Relaxed structures from a DFT study of H2O adsorbed on bare Ni(100)

They can include metastable forms and reference structures, such as a clean host or a free molecule. Learned potentials proposed many of the starting structures, and made any amorphous part.

A slab (H2Ni64O, net moment 48.1 μB), relaxed in r2SCAN+rVV10 with the first 32 atoms held:
67
Lattice="9.8011 0 0 0 9.8011 0 0 0 22" pbc="T T F"
Ni 1.225 1.225 5
Ni 3.675 1.225 5
Ni 6.126 1.225 5
Ni 8.576 1.225 5
Ni 1.225 3.675 5
Ni 3.675 3.675 5
Ni 6.126 3.675 5
Ni 8.576 3.675 5
Ni 1.225 6.126 5
Ni 3.675 6.126 5
Ni 6.126 6.126 5
Ni 8.576 6.126 5
Ni 1.225 8.576 5
Ni 3.675 8.576 5
Ni 6.126 8.576 5
Ni 8.576 8.576 5
Ni 0 0 6.733
Ni 2.45 0 6.733
Ni 4.901 0 6.733
Ni 7.351 0 6.733
Ni 0 2.45 6.733
Ni 2.45 2.45 6.733
Ni 4.901 2.45 6.733
Ni 7.351 2.45 6.733
Ni 0 4.901 6.733
Ni 2.45 4.901 6.733
Ni 4.901 4.901 6.733
Ni 7.351 4.901 6.733
Ni 0 7.351 6.733
Ni 2.45 7.351 6.733
Ni 4.901 7.351 6.733
Ni 7.351 7.351 6.733
Ni 1.221 1.223 8.488
Ni 3.67 1.225 8.486
Ni 6.131 1.225 8.487
Ni 8.58 1.223 8.489
Ni 1.226 3.672 8.493
Ni 3.685 3.684 8.517
Ni 6.116 3.685 8.517
Ni 8.575 3.673 8.494
Ni 1.225 6.131 8.487
Ni 3.687 6.114 8.515
Ni 6.115 6.114 8.516
Ni 8.575 6.131 8.487
Ni 1.224 8.579 8.494
Ni 3.673 8.573 8.495
Ni 6.128 8.573 8.495
Ni 8.577 8.579 8.494
Ni 4.901 2.416 10.145
Ni 2.423 4.901 10.149
Ni 0 0.002 10.165
Ni 2.451 0.003 10.164
Ni 4.901 0 10.161
Ni 7.351 0.003 10.164
Ni 0 2.45 10.165
Ni 2.45 2.45 10.158
Ni 7.351 2.45 10.159
Ni 0 4.902 10.161
Ni 7.378 4.901 10.15
Ni 0 7.349 10.162
Ni 2.447 7.35 10.16
Ni 4.9 7.374 10.16
Ni 7.354 7.35 10.16
Ni 4.901 4.919 10.332
O 4.894 4.647 12.362
H 4.1 4.128 12.558
H 5.642 4.062 12.555

A slab (H2Ni64O, net moment 48.1 μB), relaxed in r2SCAN+rVV10 with the first 32 atoms held:
67
Lattice="9.8011 0 0 0 9.8011 0 0 0 22" pbc="T T F"
Ni 1.225 1.225 5
Ni 3.675 1.225 5
Ni 6.126 1.225 5
Ni 8.576 1.225 5
Ni 1.225 3.675 5
Ni 3.675 3.675 5
Ni 6.126 3.675 5
Ni 8.576 3.675 5
Ni 1.225 6.126 5
Ni 3.675 6.126 5
Ni 6.126 6.126 5
Ni 8.576 6.126 5
Ni 1.225 8.576 5
Ni 3.675 8.576 5
Ni 6.126 8.576 5
Ni 8.576 8.576 5
Ni 0 0 6.733
Ni 2.45 0 6.733
Ni 4.901 0 6.733
Ni 7.351 0 6.733
Ni 0 2.45 6.733
Ni 2.45 2.45 6.733
Ni 4.901 2.45 6.733
Ni 7.351 2.45 6.733
Ni 0 4.901 6.733
Ni 2.45 4.901 6.733
Ni 4.901 4.901 6.733
Ni 7.351 4.901 6.733
Ni 0 7.351 6.733
Ni 2.45 7.351 6.733
Ni 4.901 7.351 6.733
Ni 7.351 7.351 6.733
Ni 1.225 1.224 8.501
Ni 3.668 1.228 8.477
Ni 6.126 1.226 8.492
Ni 8.584 1.228 8.479
Ni 1.225 3.676 8.501
Ni 3.668 3.673 8.478
Ni 6.126 3.675 8.492
Ni 8.584 3.673 8.479
Ni 1.225 6.123 8.495
Ni 3.688 6.129 8.499
Ni 6.126 6.135 8.533
Ni 8.563 6.129 8.501
Ni 1.225 8.579 8.495
Ni 3.688 8.573 8.499
Ni 6.126 8.567 8.533
Ni 8.564 8.573 8.501
Ni 4.893 0.031 10.148
Ni 7.358 0.031 10.148
Ni 4.894 4.871 10.148
Ni 7.357 4.87 10.148
Ni 2.456 2.45 10.164
Ni 4.897 2.451 10.161
Ni 7.354 2.451 10.162
Ni 9.796 2.45 10.164
Ni 2.456 4.903 10.163
Ni 9.796 4.903 10.163
Ni 0.021 7.351 10.167
Ni 2.431 7.351 10.166
Ni 2.456 9.799 10.163
Ni 9.796 9.799 10.163
Ni 4.826 7.351 10.264
Ni 7.426 7.351 10.265
O 6.13 7.364 11.976
H 6.135 6.581 12.547
H 6.133 8.168 12.516

A slab (H2Ni64O, net moment 40.7 μB), relaxed in rev-vdW-DF2 with the first 32 atoms held:
67
Lattice="9.8913 0 0 0 9.8913 0 0 0 22.2024" pbc="T T F"
Ni 1.236 1.236 5.046
Ni 3.709 1.236 5.046
Ni 6.182 1.236 5.046
Ni 8.655 1.236 5.046
Ni 1.236 3.709 5.046
Ni 3.709 3.709 5.046
Ni 6.182 3.709 5.046
Ni 8.655 3.709 5.046
Ni 1.236 6.182 5.046
Ni 3.709 6.182 5.046
Ni 6.182 6.182 5.046
Ni 8.655 6.182 5.046
Ni 1.236 8.655 5.046
Ni 3.709 8.655 5.046
Ni 6.182 8.655 5.046
Ni 8.655 8.655 5.046
Ni 0 0 6.795
Ni 2.473 0 6.795
Ni 4.946 0 6.795
Ni 7.419 0 6.795
Ni 0 2.473 6.795
Ni 2.473 2.473 6.795
Ni 4.946 2.473 6.795
Ni 7.419 2.473 6.795
Ni 0 4.946 6.795
Ni 2.473 4.946 6.795
Ni 4.946 4.946 6.795
Ni 7.419 4.946 6.795
Ni 0 7.419 6.795
Ni 2.473 7.419 6.795
Ni 4.946 7.419 6.795
Ni 7.419 7.419 6.795
Ni 1.236 1.237 8.568
Ni 3.703 1.238 8.559
Ni 6.182 1.236 8.556
Ni 8.661 1.238 8.559
Ni 1.236 3.708 8.567
Ni 3.703 3.708 8.558
Ni 6.182 3.709 8.555
Ni 8.661 3.708 8.558
Ni 1.236 6.178 8.56
Ni 3.718 6.189 8.573
Ni 6.182 6.191 8.581
Ni 8.646 6.189 8.573
Ni 3.718 8.648 8.573
Ni 6.182 8.647 8.581
Ni 8.646 8.648 8.573
Ni 1.236 8.659 8.56
Ni 4.944 0.024 10.244
Ni 7.42 0.024 10.244
Ni 4.944 4.92 10.243
Ni 7.42 4.92 10.243
Ni 2.474 2.473 10.26
Ni 4.947 2.473 10.253
Ni 7.417 2.473 10.254
Ni 9.89 2.473 10.26
Ni 2.475 4.948 10.26
Ni 9.89 4.948 10.26
Ni 0.02 7.418 10.257
Ni 2.453 7.418 10.256
Ni 4.892 7.419 10.32
Ni 7.473 7.419 10.32
Ni 2.475 9.889 10.26
Ni 9.89 9.889 10.26
O 6.183 7.401 12.144
H 6.182 6.589 12.69
H 6.182 8.185 12.73

A slab (H2Ni64O, net moment 40.5 μB), relaxed in vdW-DF2 with the first 32 atoms held:
67
Lattice="10.2343 0 0 0 10.2343 0 0 0 22.9724" pbc="T T F"
Ni 1.279 1.279 5.221
Ni 3.837 1.279 5.221
Ni 6.397 1.279 5.221
Ni 8.955 1.279 5.221
Ni 1.279 3.837 5.221
Ni 3.837 3.837 5.221
Ni 6.397 3.837 5.221
Ni 8.955 3.837 5.221
Ni 1.279 6.397 5.221
Ni 3.837 6.397 5.221
Ni 6.397 6.397 5.221
Ni 8.955 6.397 5.221
Ni 1.279 8.955 5.221
Ni 3.837 8.955 5.221
Ni 6.397 8.955 5.221
Ni 8.955 8.955 5.221
Ni 0 0 7.031
Ni 2.558 0 7.031
Ni 5.118 0 7.031
Ni 7.676 0 7.031
Ni 0 2.558 7.031
Ni 2.558 2.558 7.031
Ni 5.118 2.558 7.031
Ni 7.676 2.558 7.031
Ni 0 5.118 7.031
Ni 2.558 5.118 7.031
Ni 5.118 5.118 7.031
Ni 7.676 5.118 7.031
Ni 0 7.676 7.031
Ni 2.558 7.676 7.031
Ni 5.118 7.676 7.031
Ni 7.676 7.676 7.031
Ni 1.279 1.28 8.866
Ni 3.831 1.281 8.856
Ni 6.397 1.279 8.854
Ni 8.962 1.281 8.856
Ni 1.279 3.837 8.865
Ni 3.832 3.837 8.856
Ni 6.397 3.839 8.854
Ni 8.961 3.837 8.856
Ni 1.279 6.392 8.856
Ni 3.848 6.403 8.87
Ni 6.397 6.407 8.888
Ni 8.945 6.403 8.87
Ni 3.848 8.949 8.87
Ni 6.397 8.944 8.888
Ni 8.945 8.948 8.87
Ni 1.279 8.96 8.856
Ni 5.113 0.025 10.594
Ni 7.68 0.025 10.594
Ni 2.56 2.559 10.61
Ni 5.119 2.559 10.603
Ni 7.674 2.559 10.603
Ni 10.233 2.559 10.61
Ni -0.001 5.119 10.609
Ni 2.56 5.119 10.609
Ni 5.114 5.093 10.595
Ni 7.68 5.093 10.595
Ni 0.025 7.676 10.607
Ni 2.534 7.676 10.607
Ni -0.001 10.233 10.609
Ni 2.56 10.233 10.609
Ni 5.043 7.676 10.67
Ni 7.75 7.676 10.673
O 6.406 7.688 12.67
H 6.412 8.485 13.232
H 6.413 6.91 13.256

A slab (H2Ni64O, net moment 43.1 μB), relaxed in RPBE with the first 32 atoms held:
67
Lattice="10.0491 0 0 0 10.0491 0 0 0 22.5566" pbc="T T F"
Ni 1.256 1.256 5.127
Ni 3.768 1.256 5.127
Ni 6.281 1.256 5.127
Ni 8.793 1.256 5.127
Ni 1.256 3.768 5.127
Ni 3.768 3.768 5.127
Ni 6.281 3.768 5.127
Ni 8.793 3.768 5.127
Ni 1.256 6.281 5.127
Ni 3.768 6.281 5.127
Ni 6.281 6.281 5.127
Ni 8.793 6.281 5.127
Ni 1.256 8.793 5.127
Ni 3.768 8.793 5.127
Ni 6.281 8.793 5.127
Ni 8.793 8.793 5.127
Ni 0 0 6.903
Ni 2.512 0 6.903
Ni 5.025 0 6.903
Ni 7.537 0 6.903
Ni 0 2.512 6.903
Ni 2.512 2.512 6.903
Ni 5.025 2.512 6.903
Ni 7.537 2.512 6.903
Ni 0 5.025 6.903
Ni 2.512 5.025 6.903
Ni 5.025 5.025 6.903
Ni 7.537 5.025 6.903
Ni 0 7.537 6.903
Ni 2.512 7.537 6.903
Ni 5.025 7.537 6.903
Ni 7.537 7.537 6.903
Ni 1.257 1.258 8.704
Ni 3.766 1.257 8.704
Ni 6.277 1.255 8.697
Ni 8.797 1.255 8.697
Ni 1.258 3.766 8.704
Ni 3.766 3.767 8.704
Ni 6.277 3.77 8.697
Ni 8.797 3.769 8.697
Ni 1.256 6.276 8.697
Ni 3.771 6.278 8.7
Ni 6.292 6.294 8.723
Ni 8.782 6.291 8.719
Ni 1.256 8.798 8.696
Ni 3.771 8.796 8.7
Ni 6.292 8.78 8.723
Ni 8.781 8.782 8.719
Ni 5.025 0.003 10.413
Ni 7.539 0.027 10.4
Ni 2.512 2.512 10.417
Ni 5.027 2.512 10.414
Ni 7.537 2.513 10.409
Ni 10.047 2.512 10.416
Ni 2.511 5.027 10.415
Ni 5.025 5.022 10.413
Ni 7.538 4.997 10.399
Ni 10.047 5.026 10.413
Ni 0.027 7.537 10.396
Ni 2.51 7.537 10.409
Ni 4.996 7.537 10.41
Ni 2.511 10.047 10.415
Ni 10.047 10.047 10.413
Ni 7.53 7.537 10.558
O 7.674 7.534 12.769
H 8.213 6.743 12.954
H 8.269 8.284 12.953
